Relaxed structures from a DFT study of HCOOH adsorbed on AlN(0001), with NH2 on three in four of the top Al atoms and NH3 on the rest

They can include metastable forms and reference structures, such as a clean host or a free molecule. Learned potentials proposed many of the starting structures, and made any amorphous part.

A slab (Al48CH38N60O2), relaxed in r2SCAN+rVV10 with the first 57 atoms held:
149
Lattice="10.7517 0 0 -5.3759 9.3113 0 0 0 29" pbc="T T F"
H 1.787 0.009 5
H -0.886 1.552 5
H 1.786 3.095 5
H 7.163 3.113 5
H 4.49 4.656 5
H 1.787 6.216 5
H 7.163 6.199 5
H -0.885 7.759 5
H 1.787 9.303 5
N 7.169 0.002 6.022
N 4.48 1.552 6.023
N 9.854 1.552 6.022
N 1.793 3.106 6.022
N 7.169 3.103 6.022
N -0.896 4.656 6.023
N 4.478 4.656 6.022
N -3.583 6.209 6.023
N 1.793 6.206 6.022
N -0.897 7.76 6.023
N 4.48 7.759 6.023
N -3.583 9.31 6.023
Al 3.621 0.063 6.587
Al 0.896 1.552 6.617
Al 6.199 1.552 6.587
Al 3.62 3.041 6.587
Al -1.755 3.167 6.587
Al 0.823 4.656 6.587
Al 6.272 4.656 6.617
Al -1.755 6.144 6.587
Al 3.62 6.271 6.587
Al 0.896 7.76 6.617
Al 6.199 7.759 6.587
Al 3.621 9.248 6.587
N 3.584 0 8.482
N 8.96 0 8.482
N 0.896 1.552 8.482
N 6.272 1.552 8.482
N -1.792 3.104 8.482
N 3.584 3.104 8.482
N 0.896 4.656 8.482
N 6.272 4.656 8.482
N -1.792 6.207 8.482
N 3.584 6.207 8.482
N -4.48 7.759 8.482
N 0.896 7.759 8.482
Al 1.792 0 9.07
Al 7.168 0 9.07
Al -0.896 1.552 9.07
Al 4.48 1.552 9.07
Al 1.792 3.104 9.07
Al 7.168 3.104 9.07
Al -0.896 4.656 9.07
Al 4.48 4.656 9.07
Al -3.584 6.207 9.07
Al 1.792 6.207 9.07
Al -0.896 7.759 9.07
Al 4.48 7.759 9.07
N 1.79 0.004 10.948
N -0.89 1.551 10.948
N 7.164 3.109 10.948
N -0.891 7.758 10.946
N 1.791 9.306 10.949
N 4.479 1.554 10.957
N 1.79 3.102 10.952
N -0.896 4.657 10.954
N 4.483 4.656 10.955
N 1.794 6.21 10.953
N 7.163 6.204 10.95
N 4.481 7.757 10.957
Al 8.961 0.002 11.56
Al 0.898 1.553 11.581
Al 6.277 1.553 11.554
Al 3.579 3.11 11.569
Al 8.956 3.1 11.555
Al 0.9 4.657 11.567
Al 6.27 4.657 11.586
Al -1.797 6.212 11.558
Al 3.585 6.204 11.576
Al -4.475 7.762 11.566
Al 0.896 7.756 11.577
Al -1.794 9.304 11.556
N 8.961 0.003 13.439
N 6.277 1.55 13.434
N 8.953 3.1 13.43
N -1.798 6.214 13.435
N -4.473 7.767 13.447
N -1.789 9.302 13.433
N 0.901 1.554 13.46
N 3.578 3.104 13.455
N 0.893 4.661 13.451
N 6.27 4.656 13.467
N 3.59 6.205 13.467
N 0.896 7.755 13.455
Al 7.165 0.002 14.048
Al 4.484 1.546 13.967
Al -0.908 4.655 13.975
Al 4.483 7.766 14.006
Al 1.802 0.01 14.073
Al -0.895 1.557 14.067
Al 1.782 3.107 14.088
Al 7.17 3.102 14.077
Al 4.484 4.646 14.099
Al 1.796 6.209 14.086
Al 7.164 6.209 14.073
Al -0.891 7.755 14.068
N 1.915 0.109 15.931
N -0.846 1.514 15.924
N 4.491 1.501 15.906
N 7.212 3.141 15.934
N 1.653 3.187 15.93
N 4.528 4.516 15.945
N -0.995 4.667 15.912
N 7.088 6.247 15.932
N 1.863 6.282 15.919
N -0.854 7.673 15.927
N 4.63 7.85 15.943
N 1.864 9.266 15.93
H 1.974 8.251 16.09
H 8.148 0.328 16.203
H 3.613 1.029 16.203
H 5.302 0.977 16.239
H -0.036 2.067 16.212
H -1.877 4.196 16.192
H -0.982 5.648 16.231
H 5.493 7.329 16.202
H 4.732 8.849 16.201
H 1.143 0.619 16.344
H 4.546 2.46 16.264
H 6.333 3.536 16.267
H -0.2 4.15 16.294
H 1.779 4.114 16.319
H 7.054 5.32 16.343
H 0.009 8.009 16.333
H 9.135 1.96 16.408
H 7.266 2.239 16.394
H 3.664 4.283 16.413
H 2.652 5.941 16.445
H -2.851 6.672 16.365
H -1.573 8.205 16.402
H -3.487 8.525 16.406
H 5.017 5.203 16.504
H 1.072 6.365 16.541
H 3.851 7.498 16.495
H 2.061 2.503 16.551
H 6.743 0.054 17.459
O 6.513 0.031 18.473
O 2.836 7.859 18.552
C 1.956 8.506 19.079
H 1.744 8.454 20.158

A slab (Al48CH38N60O2), relaxed in r2SCAN+rVV10 with the first 57 atoms held:
149
Lattice="10.7517 0 0 -5.3759 9.3113 0 0 0 29" pbc="T T F"
H 1.787 0.009 5
H -0.886 1.552 5
H 1.786 3.095 5
H 7.163 3.113 5
H 4.49 4.656 5
H 1.787 6.216 5
H 7.163 6.199 5
H -0.885 7.759 5
H 1.787 9.303 5
N 7.169 0.002 6.022
N 4.48 1.552 6.023
N 9.854 1.552 6.022
N 1.793 3.106 6.022
N 7.169 3.103 6.022
N -0.896 4.656 6.023
N 4.478 4.656 6.022
N -3.583 6.209 6.023
N 1.793 6.206 6.022
N -0.897 7.76 6.023
N 4.48 7.759 6.023
N -3.583 9.31 6.023
Al 3.621 0.063 6.587
Al 0.896 1.552 6.617
Al 6.199 1.552 6.587
Al 3.62 3.041 6.587
Al -1.755 3.167 6.587
Al 0.823 4.656 6.587
Al 6.272 4.656 6.617
Al -1.755 6.144 6.587
Al 3.62 6.271 6.587
Al 0.896 7.76 6.617
Al 6.199 7.759 6.587
Al 3.621 9.248 6.587
N 3.584 0 8.482
N 8.96 0 8.482
N 0.896 1.552 8.482
N 6.272 1.552 8.482
N -1.792 3.104 8.482
N 3.584 3.104 8.482
N 0.896 4.656 8.482
N 6.272 4.656 8.482
N -1.792 6.207 8.482
N 3.584 6.207 8.482
N -4.48 7.759 8.482
N 0.896 7.759 8.482
Al 1.792 0 9.07
Al 7.168 0 9.07
Al -0.896 1.552 9.07
Al 4.48 1.552 9.07
Al 1.792 3.104 9.07
Al 7.168 3.104 9.07
Al -0.896 4.656 9.07
Al 4.48 4.656 9.07
Al -3.584 6.207 9.07
Al 1.792 6.207 9.07
Al -0.896 7.759 9.07
Al 4.48 7.759 9.07
N 1.788 0.005 10.949
N 7.166 6.205 10.944
N -0.889 7.756 10.948
N 1.79 9.305 10.948
N -0.89 1.553 10.95
N 4.477 1.551 10.954
N 1.789 3.102 10.954
N 7.166 3.106 10.954
N -0.893 4.656 10.957
N 4.481 4.655 10.951
N 1.792 6.21 10.954
N 4.48 7.76 10.956
Al 8.958 0.006 11.563
Al 6.272 1.544 11.553
Al 0.897 1.554 11.59
Al -1.787 3.101 11.558
Al 3.578 3.105 11.565
Al 0.901 4.657 11.576
Al 6.269 4.662 11.566
Al -1.795 6.21 11.563
Al 3.582 6.207 11.567
Al -4.474 7.76 11.561
Al 0.898 7.757 11.587
Al -1.796 9.302 11.556
N 8.957 0.008 13.438
N 6.269 1.546 13.435
N 8.956 3.103 13.445
N 6.269 4.657 13.443
N -1.802 6.207 13.44
N -4.471 7.754 13.438
N -1.794 9.296 13.43
N 0.898 1.557 13.469
N 3.582 3.101 13.452
N 0.897 4.662 13.463
N 3.593 6.207 13.454
N 0.9 7.757 13.467
Al 4.471 1.536 13.979
Al 7.167 3.102 13.984
Al -0.908 4.656 14.009
Al 4.487 7.773 13.986
Al 7.174 0.001 14.091
Al 9.853 1.547 14.102
Al 1.786 3.107 14.098
Al 4.482 4.651 14.06
Al 1.802 6.216 14.094
Al 7.165 6.199 14.081
Al -0.894 7.749 14.07
Al -3.582 9.31 14.07
N 1.88 0.056 15.926
N 4.423 1.378 15.916
N -0.831 1.478 15.93
N 6.957 3.017 15.882
N 1.73 3.124 15.941
N 4.541 4.487 15.912
N -0.823 4.738 15.93
N 7.097 6.189 15.932
N 1.953 6.297 15.933
N -0.847 7.619 15.92
N 4.554 7.858 15.919
N 1.681 9.287 15.931
H 3.528 0.878 16.145
H 6.037 3.489 16.053
H 5.235 0.803 16.207
H 6.863 2.061 16.214
H 0.049 4.274 16.197
H -0.766 5.757 16.154
H 5.397 7.365 16.249
H 1.806 8.319 16.228
H 4.604 8.866 16.178
H 1.05 0.513 16.298
H -0.123 2.111 16.29
H 3.703 4.07 16.298
H 3.705 7.454 16.321
H -0.045 8.106 16.306
H 4.444 2.261 16.415
H 6.818 5.357 16.431
H 2.662 5.73 16.372
H -2.819 6.486 16.42
H -1.633 7.994 16.434
H -3.501 8.453 16.366
H 1.929 2.311 16.506
H 1.864 3.957 16.494
H 4.837 5.235 16.525
H 7.587 0.508 16.615
H 9.145 1.551 16.584
H 7.61 3.426 16.592
H -1.528 4.341 16.567
H 1.158 6.363 16.554
O 8.325 3.898 18.047
O 8.05 1.677 18.253
C 8.225 2.821 18.712
H 8.292 2.931 19.814

A slab (Al48CH38N60O2), relaxed in r2SCAN+rVV10 with the first 57 atoms held:
149
Lattice="10.7517 0 0 -5.3759 9.3113 0 0 0 29" pbc="T T F"
H 1.787 0.009 5
H -0.886 1.552 5
H 1.786 3.095 5
H 7.163 3.113 5
H 4.49 4.656 5
H 1.787 6.216 5
H 7.163 6.199 5
H -0.885 7.759 5
H 1.787 9.303 5
N 7.169 0.002 6.022
N 4.48 1.552 6.023
N 9.854 1.552 6.022
N 1.793 3.106 6.022
N 7.169 3.103 6.022
N -0.896 4.656 6.023
N 4.478 4.656 6.022
N -3.583 6.209 6.023
N 1.793 6.206 6.022
N -0.897 7.76 6.023
N 4.48 7.759 6.023
N -3.583 9.31 6.023
Al 3.621 0.063 6.587
Al 0.896 1.552 6.617
Al 6.199 1.552 6.587
Al 3.62 3.041 6.587
Al -1.755 3.167 6.587
Al 0.823 4.656 6.587
Al 6.272 4.656 6.617
Al -1.755 6.144 6.587
Al 3.62 6.271 6.587
Al 0.896 7.76 6.617
Al 6.199 7.759 6.587
Al 3.621 9.248 6.587
N 3.584 0 8.482
N 8.96 0 8.482
N 0.896 1.552 8.482
N 6.272 1.552 8.482
N -1.792 3.104 8.482
N 3.584 3.104 8.482
N 0.896 4.656 8.482
N 6.272 4.656 8.482
N -1.792 6.207 8.482
N 3.584 6.207 8.482
N -4.48 7.759 8.482
N 0.896 7.759 8.482
Al 1.792 0 9.07
Al 7.168 0 9.07
Al -0.896 1.552 9.07
Al 4.48 1.552 9.07
Al 1.792 3.104 9.07
Al 7.168 3.104 9.07
Al -0.896 4.656 9.07
Al 4.48 4.656 9.07
Al -3.584 6.207 9.07
Al 1.792 6.207 9.07
Al -0.896 7.759 9.07
Al 4.48 7.759 9.07
N 1.791 0.007 10.947
N 1.794 6.213 10.949
N 7.163 6.204 10.946
N -0.889 7.756 10.947
N -0.892 1.55 10.95
N 4.481 1.553 10.957
N 1.787 3.103 10.95
N 7.168 3.108 10.951
N -0.895 4.655 10.959
N 4.484 4.651 10.95
N 4.478 7.759 10.958
N 1.786 9.309 10.951
Al 8.952 0.006 11.562
Al 0.895 1.554 11.583
Al 6.277 1.556 11.568
Al 3.576 3.106 11.567
Al 8.96 3.097 11.566
Al 0.904 4.662 11.567
Al 6.271 4.655 11.58
Al -1.797 6.212 11.556
Al 3.584 6.198 11.564
Al -4.473 7.763 11.552
Al 0.898 7.758 11.585
Al -1.792 9.305 11.555
N 8.945 0.001 13.444
N -1.784 3.097 13.449
N 3.566 3.099 13.45
N 0.904 4.675 13.45
N -1.807 6.212 13.436
N 3.597 6.193 13.446
N -4.472 7.768 13.431
N -1.789 9.299 13.43
N 0.895 1.554 13.461
N 6.275 1.565 13.452
N 6.274 4.659 13.459
N 0.899 7.756 13.464
Al 4.475 1.546 13.975
Al -0.896 4.662 13.967
Al 4.481 7.761 13.953
Al 1.801 0.007 14.068
Al 7.154 0.005 14.09
Al 9.857 1.54 14.086
Al 1.771 3.11 14.086
Al 7.179 3.114 14.089
Al 4.488 4.633 14.083
Al 1.814 6.221 14.095
Al 7.153 6.217 14.056
Al -0.895 7.752 14.066
N 1.883 0.109 15.922
N 7.014 0.059 15.932
N 9.885 1.385 15.93
N 4.426 1.466 15.905
N 1.585 3.167 15.928
N 7.286 3.24 15.932
N 4.534 4.43 15.913
N -0.892 4.71 15.902
N 1.962 6.347 15.931
N -0.851 7.633 15.927
N 4.563 7.791 15.877
N 7.156 6.221 15.956
H 5.203 0.87 16.216
H 3.515 1.038 16.177
H -0.101 4.138 16.226
H -1.776 4.315 16.239
H 7.163 5.219 16.182
H -0.802 5.699 16.202
H -2.656 6.528 16.209
H 5.373 7.253 16.192
H 0 8.097 16.239
H 4.675 8.776 16.166
H 1.032 0.547 16.268
H 4.536 2.413 16.28
H 3.659 4.133 16.323
H 3.707 7.399 16.279
H 7.158 0.925 16.428
H 9.041 1.133 16.421
H 6.416 3.359 16.439
H 1.816 4.032 16.397
H 2.652 5.799 16.427
H -1.582 8.123 16.428
H -3.437 8.548 16.432
H -0.338 2.064 16.462
H 1.887 2.391 16.503
H 7.923 2.659 16.454
H 1.164 6.485 16.535
H 1.98 8.59 16.477
H 4.935 5.092 16.566
H 6.716 6.688 17.466
O 6.658 7.037 18.444
O 4.588 6.147 18.462
C 5.504 6.737 18.996
H 5.455 7.096 20.036

A slab (Al48CH38N60O2), relaxed in r2SCAN+rVV10 with the first 57 atoms held:
149
Lattice="10.7517 0 0 -5.3759 9.3113 0 0 0 29" pbc="T T F"
H 1.787 0.009 5
H -0.886 1.552 5
H 1.786 3.095 5
H 7.163 3.113 5
H 4.49 4.656 5
H 1.787 6.216 5
H 7.163 6.199 5
H -0.885 7.759 5
H 1.787 9.303 5
N 7.169 0.002 6.022
N 4.48 1.552 6.023
N 9.854 1.552 6.022
N 1.793 3.106 6.022
N 7.169 3.103 6.022
N -0.896 4.656 6.023
N 4.478 4.656 6.022
N -3.583 6.209 6.023
N 1.793 6.206 6.022
N -0.897 7.76 6.023
N 4.48 7.759 6.023
N -3.583 9.31 6.023
Al 3.621 0.063 6.587
Al 0.896 1.552 6.617
Al 6.199 1.552 6.587
Al 3.62 3.041 6.587
Al -1.755 3.167 6.587
Al 0.823 4.656 6.587
Al 6.272 4.656 6.617
Al -1.755 6.144 6.587
Al 3.62 6.271 6.587
Al 0.896 7.76 6.617
Al 6.199 7.759 6.587
Al 3.621 9.248 6.587
N 3.584 0 8.482
N 8.96 0 8.482
N 0.896 1.552 8.482
N 6.272 1.552 8.482
N -1.792 3.104 8.482
N 3.584 3.104 8.482
N 0.896 4.656 8.482
N 6.272 4.656 8.482
N -1.792 6.207 8.482
N 3.584 6.207 8.482
N -4.48 7.759 8.482
N 0.896 7.759 8.482
Al 1.792 0 9.07
Al 7.168 0 9.07
Al -0.896 1.552 9.07
Al 4.48 1.552 9.07
Al 1.792 3.104 9.07
Al 7.168 3.104 9.07
Al -0.896 4.656 9.07
Al 4.48 4.656 9.07
Al -3.584 6.207 9.07
Al 1.792 6.207 9.07
Al -0.896 7.759 9.07
Al 4.48 7.759 9.07
N 1.791 0.007 10.947
N -0.891 1.554 10.949
N 7.165 6.2 10.948
N -0.892 7.76 10.944
N 4.478 1.554 10.957
N 1.791 3.103 10.953
N 7.162 3.107 10.951
N -0.895 4.656 10.955
N 4.483 4.653 10.955
N 1.792 6.208 10.95
N 4.481 7.757 10.954
N 1.79 9.308 10.954
Al 8.965 0.003 11.551
Al 0.899 1.556 11.581
Al 6.271 1.555 11.56
Al 3.58 3.107 11.578
Al 8.954 3.103 11.561
Al 0.899 4.657 11.57
Al 6.27 4.655 11.59
Al -1.795 6.213 11.56
Al 3.584 6.201 11.568
Al -4.47 7.76 11.554
Al 0.893 7.753 11.569
Al -1.794 9.307 11.563
N 8.966 0.002 13.434
N 8.949 3.105 13.439
N -1.792 6.22 13.434
N -4.466 7.763 13.428
N 0.898 7.756 13.446
N -1.794 9.306 13.439
N 6.273 1.544 13.45
N 0.896 1.559 13.459
N 3.578 3.1 13.466
N 0.892 4.666 13.455
N 6.27 4.652 13.472
N 3.589 6.205 13.452
Al 4.481 1.538 14.013
Al -0.909 4.664 13.986
Al 4.497 7.759 13.977
Al 1.793 9.306 13.994
Al 1.793 0.008 14.063
Al -0.895 1.564 14.065
Al 1.778 3.111 14.097
Al 7.167 3.1 14.098
Al 4.48 4.649 14.097
Al -3.582 6.209 14.069
Al 1.795 6.215 14.082
Al -0.886 7.766 14.084
N 1.843 0.13 15.914
N 9.845 1.527 15.927
N 4.359 1.564 15.935
N 1.619 3.216 15.934
N 4.504 4.574 15.942
N -1.01 4.707 15.923
N 1.935 6.334 15.91
N 7.079 6.267 15.925
N -0.902 7.762 15.913
N 4.654 7.797 15.916
N 2.007 9.213 15.897
N 7.177 3.155 15.95
H 3.423 1.153 16.141
H 5.538 7.279 16.148
H 2.061 8.19 16.087
H 8.285 0.301 16.168
H -0.087 2.048 16.239
H 4.388 2.542 16.236
H -1.893 4.244 16.207
H -1.008 5.686 16.244
H 4.723 8.772 16.238
H 1.056 0.617 16.323
H 6.297 3.57 16.255
H 1.726 4.141 16.332
H -0.221 4.196 16.325
H 2.716 5.833 16.312
H -2.854 6.723 16.324
H 9.082 2.042 16.354
H 7.072 5.349 16.356
H 3.867 7.351 16.38
H -1.577 8.374 16.353
H -3.474 8.575 16.436
H 7.24 2.32 16.52
H 3.692 4.278 16.463
H 5.05 5.201 16.516
H 6.702 0.241 16.619
H 5.011 1.068 16.561
H 1.985 2.536 16.583
H 1.26 6.495 16.648
H -0.123 7.756 16.568
O 5.932 0.681 18.044
O 0.823 7.776 18.304
C 0.667 8.931 18.737
H 0.625 9.075 19.836

A slab (Al48CH38N60O2), relaxed in r2SCAN+rVV10 with the first 57 atoms held:
149
Lattice="10.7517 0 0 -5.3759 9.3113 0 0 0 29" pbc="T T F"
H 1.787 0.009 5
H -0.886 1.552 5
H 1.786 3.095 5
H 7.163 3.113 5
H 4.49 4.656 5
H 1.787 6.216 5
H 7.163 6.199 5
H -0.885 7.759 5
H 1.787 9.303 5
N 7.169 0.002 6.022
N 4.48 1.552 6.023
N 9.854 1.552 6.022
N 1.793 3.106 6.022
N 7.169 3.103 6.022
N -0.896 4.656 6.023
N 4.478 4.656 6.022
N -3.583 6.209 6.023
N 1.793 6.206 6.022
N -0.897 7.76 6.023
N 4.48 7.759 6.023
N -3.583 9.31 6.023
Al 3.621 0.063 6.587
Al 0.896 1.552 6.617
Al 6.199 1.552 6.587
Al 3.62 3.041 6.587
Al -1.755 3.167 6.587
Al 0.823 4.656 6.587
Al 6.272 4.656 6.617
Al -1.755 6.144 6.587
Al 3.62 6.271 6.587
Al 0.896 7.76 6.617
Al 6.199 7.759 6.587
Al 3.621 9.248 6.587
N 3.584 0 8.482
N 8.96 0 8.482
N 0.896 1.552 8.482
N 6.272 1.552 8.482
N -1.792 3.104 8.482
N 3.584 3.104 8.482
N 0.896 4.656 8.482
N 6.272 4.656 8.482
N -1.792 6.207 8.482
N 3.584 6.207 8.482
N -4.48 7.759 8.482
N 0.896 7.759 8.482
Al 1.792 0 9.07
Al 7.168 0 9.07
Al -0.896 1.552 9.07
Al 4.48 1.552 9.07
Al 1.792 3.104 9.07
Al 7.168 3.104 9.07
Al -0.896 4.656 9.07
Al 4.48 4.656 9.07
Al -3.584 6.207 9.07
Al 1.792 6.207 9.07
Al -0.896 7.759 9.07
Al 4.48 7.759 9.07
N -0.894 1.552 10.948
N 1.789 3.106 10.948
N 7.165 6.201 10.945
N -0.889 7.758 10.948
N 1.792 0.004 10.951
N 4.482 1.554 10.956
N 7.168 3.108 10.952
N -0.894 4.657 10.959
N 4.484 4.65 10.951
N 1.791 6.212 10.952
N 4.476 7.756 10.954
N 1.787 9.309 10.952
Al 6.273 7.753 11.544
Al 8.953 0.004 11.559
Al 0.894 1.561 11.565
Al 6.278 1.556 11.572
Al 3.579 3.105 11.57
Al 8.959 3.102 11.568
Al 0.902 4.66 11.572
Al 6.272 4.654 11.587
Al -1.796 6.213 11.562
Al 3.582 6.195 11.565
Al 0.898 7.759 11.591
Al -1.784 9.306 11.551
N 8.955 -0.001 13.439
N 0.896 1.555 13.441
N -1.803 6.215 13.437
N 3.592 6.189 13.445
N -4.479 7.76 13.422
N -1.79 9.303 13.436
N 6.275 1.562 13.455
N -1.782 3.1 13.452
N 3.568 3.094 13.453
N 0.902 4.665 13.457
N 6.273 4.657 13.465
N 0.898 7.761 13.471
Al 1.797 0 13.96
Al 4.473 1.544 13.997
Al -0.897 4.667 13.988
Al 4.476 7.753 13.962
Al 7.165 0.006 14.088
Al 9.857 1.543 14.069
Al 1.775 3.103 14.093
Al 7.178 3.115 14.094
Al 4.485 4.632 14.089
Al 1.805 6.216 14.093
Al 7.164 6.212 14.082
Al -0.897 7.749 14.097
N 7.084 0.045 15.93
N 9.945 1.381 15.915
N 4.604 1.546 15.915
N 1.599 3.13 15.93
N 7.35 3.206 15.929
N 4.523 4.435 15.921
N -0.934 4.779 15.915
N 6.993 6.226 15.927
N 1.938 6.327 15.935
N -0.822 7.65 15.928
N 4.483 7.677 15.896
N -3.754 9.276 15.861
H 0.697 0.427 16.033
H 5.44 0.975 16.126
H 4.8 2.531 16.153
H -1.843 4.427 16.237
H 7.006 5.259 16.244
H -0.833 5.789 16.167
H 5.297 7.094 16.184
H 3.586 7.243 16.171
H -3.82 8.334 16.238
H -0.183 4.217 16.319
H -0.053 8.213 16.279
H 4.542 8.602 16.316
H 9.135 1.081 16.434
H -0.297 2.094 16.425
H 8.069 2.659 16.378
H 1.742 4.037 16.353
H 3.696 4.104 16.398
H 2.529 5.684 16.441
H 2.262 0.418 16.545
H 7.293 0.875 16.462
H 6.553 3.291 16.543
H 5.032 5.061 16.529
H 1.107 6.523 16.479
H 1.947 8.529 16.46
H 3.886 1.237 16.589
H 1.935 2.445 16.597
H -3.144 6.703 16.578
H -1.582 7.814 16.585
O 2.903 0.997 18.034
O -2.664 8.079 18.266
C -2.57 9.235 18.712
H 2.796 0.059 19.814
